Relaxed structures from a DFT study of CH3C(CH)CH3 adsorbed on Ru(10-11)

They can include metastable forms and reference structures, such as a clean host or a free molecule. Learned potentials proposed many of the starting structures, and made any amorphous part.

A slab (C4H7Ru56), relaxed in rev-vdW-DF2 with the first 28 atoms held:
67
Lattice="9.7555 0 0 -4.8777 9.4871 0 0 0 25" pbc="T T F"
Ru 3.493 0 6
Ru 8.371 1.355 6
Ru 3.493 2.711 6
Ru -1.385 4.066 6
Ru 3.493 5.421 6
Ru -1.385 6.777 6
Ru 3.493 8.132 6
Ru 0.866 0 6.343
Ru 5.743 1.355 6.343
Ru 0.866 2.711 6.343
Ru 5.744 4.066 6.343
Ru 0.866 5.421 6.343
Ru 5.744 6.777 6.343
Ru 0.866 8.132 6.343
Ru 7.241 0 8.058
Ru 2.363 1.355 8.058
Ru 7.241 2.711 8.058
Ru 2.363 4.066 8.058
Ru -2.515 5.421 8.058
Ru 2.363 6.777 8.058
Ru -2.515 8.132 8.058
Ru 4.614 0 8.401
Ru -0.264 1.355 8.401
Ru 4.614 2.711 8.401
Ru -0.264 4.066 8.401
Ru 4.614 5.421 8.401
Ru -0.264 6.777 8.401
Ru 4.614 8.132 8.401
Ru 6.11 1.362 10.149
Ru 1.221 2.712 10.133
Ru 6.106 4.075 10.144
Ru 1.226 0.009 10.151
Ru 1.213 5.423 10.169
Ru 6.094 6.784 10.15
Ru 1.21 8.142 10.157
Ru 8.353 0.002 10.478
Ru 3.471 1.369 10.489
Ru -1.377 2.718 10.494
Ru 3.472 4.074 10.484
Ru -1.394 5.425 10.494
Ru 3.465 6.776 10.492
Ru -1.4 8.142 10.502
Ru 5.013 0.009 12.148
Ru 5.029 2.716 12.146
Ru 5.008 5.425 12.147
Ru 5.005 8.13 12.144
Ru 0.115 1.378 12.181
Ru 0.127 4.084 12.198
Ru 0.129 6.795 12.159
Ru 7.21 1.359 12.423
Ru 7.199 4.081 12.418
Ru 2.373 5.486 12.429
Ru -2.546 6.769 12.426
Ru 2.346 8.15 12.428
Ru -2.507 9.454 12.438
Ru 2.435 2.726 12.48
C 0.718 2.564 13.729
H 0.072 3.526 14.003
H 1.858 0.217 14.468
C 1.825 2.416 14.626
C 2.214 1.051 15.133
H 1.902 4.524 15.161
H 3.296 0.965 15.302
C 2.211 3.544 15.557
H 3.3 3.563 15.713
H 1.697 0.834 16.089
H 1.733 3.403 16.544

A slab (C4H7Ru56), relaxed in rev-vdW-DF2 with the first 28 atoms held:
67
Lattice="9.7555 0 0 -4.8777 9.4871 0 0 0 25" pbc="T T F"
Ru 3.493 0 6
Ru 8.371 1.355 6
Ru 3.493 2.711 6
Ru -1.385 4.066 6
Ru 3.493 5.421 6
Ru -1.385 6.777 6
Ru 3.493 8.132 6
Ru 0.866 0 6.343
Ru 5.743 1.355 6.343
Ru 0.866 2.711 6.343
Ru 5.744 4.066 6.343
Ru 0.866 5.421 6.343
Ru 5.744 6.777 6.343
Ru 0.866 8.132 6.343
Ru 7.241 0 8.058
Ru 2.363 1.355 8.058
Ru 7.241 2.711 8.058
Ru 2.363 4.066 8.058
Ru -2.515 5.421 8.058
Ru 2.363 6.777 8.058
Ru -2.515 8.132 8.058
Ru 4.614 0 8.401
Ru -0.264 1.355 8.401
Ru 4.614 2.711 8.401
Ru -0.264 4.066 8.401
Ru 4.614 5.421 8.401
Ru -0.264 6.777 8.401
Ru 4.614 8.132 8.401
Ru 1.233 2.72 10.147
Ru 1.218 5.426 10.145
Ru 1.218 0.013 10.153
Ru 6.099 1.352 10.154
Ru 6.105 4.081 10.167
Ru 6.099 6.783 10.158
Ru 1.224 8.138 10.151
Ru 8.355 0 10.491
Ru 3.485 1.366 10.481
Ru 8.35 2.705 10.473
Ru 3.497 4.069 10.491
Ru -1.402 5.438 10.476
Ru 3.474 6.785 10.492
Ru -1.411 8.133 10.487
Ru 0.128 1.369 12.141
Ru 0.123 4.072 12.135
Ru 0.14 6.772 12.143
Ru 5.014 8.154 12.149
Ru 0.107 9.456 12.136
Ru 5.028 2.714 12.179
Ru 4.996 5.468 12.166
Ru 2.344 0.025 12.424
Ru 2.34 2.718 12.42
Ru 2.329 5.413 12.416
Ru -2.519 6.817 12.424
Ru 2.34 8.126 12.429
Ru 7.252 1.309 12.472
Ru 7.269 4.122 12.515
C 6.25 2.75 13.815
H 6.743 1.76 14.234
H 4.691 4.946 14.327
C 6.58 3.872 14.644
C 5.518 4.854 15.071
H -1.287 3.016 15.306
H 5.936 5.852 15.269
C 7.723 3.754 15.63
H -1.526 4.724 15.754
H 5.028 4.497 15.999
H 7.332 3.457 16.621

A slab (C4H7Ru56), relaxed in rev-vdW-DF2 with the first 28 atoms held:
67
Lattice="9.7555 0 0 -4.8777 9.4871 0 0 0 25" pbc="T T F"
Ru 3.493 0 6
Ru 8.371 1.355 6
Ru 3.493 2.711 6
Ru -1.385 4.066 6
Ru 3.493 5.421 6
Ru -1.385 6.777 6
Ru 3.493 8.132 6
Ru 0.866 0 6.343
Ru 5.743 1.355 6.343
Ru 0.866 2.711 6.343
Ru 5.744 4.066 6.343
Ru 0.866 5.421 6.343
Ru 5.744 6.777 6.343
Ru 0.866 8.132 6.343
Ru 7.241 0 8.058
Ru 2.363 1.355 8.058
Ru 7.241 2.711 8.058
Ru 2.363 4.066 8.058
Ru -2.515 5.421 8.058
Ru 2.363 6.777 8.058
Ru -2.515 8.132 8.058
Ru 4.614 0 8.401
Ru -0.264 1.355 8.401
Ru 4.614 2.711 8.401
Ru -0.264 4.066 8.401
Ru 4.614 5.421 8.401
Ru -0.264 6.777 8.401
Ru 4.614 8.132 8.401
Ru 1.228 2.72 10.142
Ru 1.226 0.014 10.157
Ru 6.115 1.365 10.177
Ru 6.112 4.07 10.162
Ru 1.231 5.42 10.158
Ru 6.099 6.783 10.153
Ru 1.222 8.144 10.154
Ru 8.351 0.004 10.479
Ru 3.489 1.367 10.485
Ru 8.353 2.722 10.479
Ru 3.498 4.065 10.489
Ru -1.401 5.432 10.474
Ru 3.47 6.788 10.487
Ru -1.405 8.133 10.478
Ru 0.146 1.352 12.133
Ru 0.152 4.089 12.127
Ru 5.017 5.436 12.138
Ru 0.128 6.772 12.142
Ru 5.002 8.147 12.144
Ru 0.112 9.47 12.134
Ru 5.002 2.721 12.175
Ru 2.349 0.007 12.431
Ru 2.334 2.719 12.41
Ru 2.352 5.431 12.434
Ru -2.537 6.797 12.427
Ru 2.333 8.127 12.425
Ru 7.265 1.318 12.511
Ru 7.253 4.16 12.509
C 7.754 2.818 13.972
H 4.971 3.023 14.142
H -0.964 2.835 14.353
C 6.852 1.899 14.603
H 4.752 1.385 14.931
C 5.411 2.261 14.862
H 8.444 0.661 15.422
C 7.399 0.926 15.63
H 1.927 9.485 15.648
H 5.327 2.83 15.811
H 7.345 1.372 16.64

A slab (C4H7Ru56), relaxed in rev-vdW-DF2 with the first 28 atoms held:
67
Lattice="9.7555 0 0 -4.8777 9.4871 0 0 0 25" pbc="T T F"
Ru 3.493 0 6
Ru 8.371 1.355 6
Ru 3.493 2.711 6
Ru -1.385 4.066 6
Ru 3.493 5.421 6
Ru -1.385 6.777 6
Ru 3.493 8.132 6
Ru 0.866 0 6.343
Ru 5.743 1.355 6.343
Ru 0.866 2.711 6.343
Ru 5.744 4.066 6.343
Ru 0.866 5.421 6.343
Ru 5.744 6.777 6.343
Ru 0.866 8.132 6.343
Ru 7.241 0 8.058
Ru 2.363 1.355 8.058
Ru 7.241 2.711 8.058
Ru 2.363 4.066 8.058
Ru -2.515 5.421 8.058
Ru 2.363 6.777 8.058
Ru -2.515 8.132 8.058
Ru 4.614 0 8.401
Ru -0.264 1.355 8.401
Ru 4.614 2.711 8.401
Ru -0.264 4.066 8.401
Ru 4.614 5.421 8.401
Ru -0.264 6.777 8.401
Ru 4.614 8.132 8.401
Ru 1.227 5.434 10.148
Ru 1.22 8.141 10.146
Ru 1.221 0.02 10.153
Ru 6.1 1.359 10.151
Ru 1.224 2.715 10.154
Ru 6.103 4.077 10.156
Ru 6.117 6.773 10.167
Ru -1.384 5.396 10.444
Ru 3.478 1.367 10.478
Ru 8.346 2.717 10.49
Ru 3.471 4.07 10.488
Ru 3.49 6.79 10.486
Ru -1.417 8.138 10.491
Ru 3.497 9.482 10.491
Ru 5.013 0.014 12.143
Ru 0.115 1.398 12.147
Ru 5.016 2.708 12.144
Ru 0.125 4.088 12.143
Ru 4.99 5.402 12.142
Ru 0.112 6.772 12.132
Ru 4.987 8.153 12.184
Ru 7.216 1.358 12.428
Ru 2.342 2.737 12.423
Ru 7.221 4.084 12.43
Ru 2.338 5.433 12.425
Ru 2.324 8.134 12.418
Ru 2.388 0.06 12.511
Ru -2.522 6.764 12.5
C -3.334 8.063 13.831
H 5.225 8.021 14.001
C -2.778 9.01 14.739
H -0.814 8.073 14.809
H 0.235 0.615 15.022
C -1.442 8.757 15.395
C 1.196 0.442 15.529
H 3.984 0.211 15.552
H 1.678 1.417 15.693
H -1.613 8.303 16.391
H 0.996 0.002 16.524

A slab (C4H7Ru56), relaxed in rev-vdW-DF2 with the first 28 atoms held:
67
Lattice="9.7555 0 0 -4.8777 9.4871 0 0 0 25" pbc="T T F"
Ru 3.493 0 6
Ru 8.371 1.355 6
Ru 3.493 2.711 6
Ru -1.385 4.066 6
Ru 3.493 5.421 6
Ru -1.385 6.777 6
Ru 3.493 8.132 6
Ru 0.866 0 6.343
Ru 5.743 1.355 6.343
Ru 0.866 2.711 6.343
Ru 5.744 4.066 6.343
Ru 0.866 5.421 6.343
Ru 5.744 6.777 6.343
Ru 0.866 8.132 6.343
Ru 7.241 0 8.058
Ru 2.363 1.355 8.058
Ru 7.241 2.711 8.058
Ru 2.363 4.066 8.058
Ru -2.515 5.421 8.058
Ru 2.363 6.777 8.058
Ru -2.515 8.132 8.058
Ru 4.614 0 8.401
Ru -0.264 1.355 8.401
Ru 4.614 2.711 8.401
Ru -0.264 4.066 8.401
Ru 4.614 5.421 8.401
Ru -0.264 6.777 8.401
Ru 4.614 8.132 8.401
Ru 6.091 1.365 10.119
Ru 1.238 2.721 10.118
Ru 1.23 8.146 10.135
Ru 1.233 0.018 10.17
Ru 6.096 4.066 10.163
Ru 1.218 5.428 10.151
Ru 6.095 6.788 10.166
Ru 8.342 0.005 10.472
Ru 3.485 1.365 10.478
Ru 8.36 2.689 10.509
Ru 3.473 4.08 10.481
Ru -1.411 5.422 10.487
Ru 3.471 6.784 10.49
Ru -1.4 8.128 10.477
Ru 5.019 0.019 12.132
Ru 5.003 2.71 12.147
Ru 0.131 4.082 12.137
Ru 0.146 6.783 12.14
Ru 0.144 1.308 12.214
Ru 5.01 5.416 12.15
Ru 5.032 8.139 12.157
Ru 2.328 2.708 12.416
Ru 7.215 4.086 12.429
Ru 2.341 5.408 12.429
Ru -2.515 6.769 12.432
Ru -2.461 9.486 12.446
Ru 7.244 1.381 12.527
Ru 2.327 8.103 12.461
C 8.697 0.283 13.583
H 3.832 8.59 13.776
C 7.996 0.986 14.63
H -0.423 2.709 14.662
H 1.768 8.808 15.044
C 8.601 2.196 15.303
C 7.04 0.231 15.525
H 7.821 2.916 15.598
H 6.18 0.862 15.801
H -0.636 1.877 16.229
H 2.675 9.427 16.461
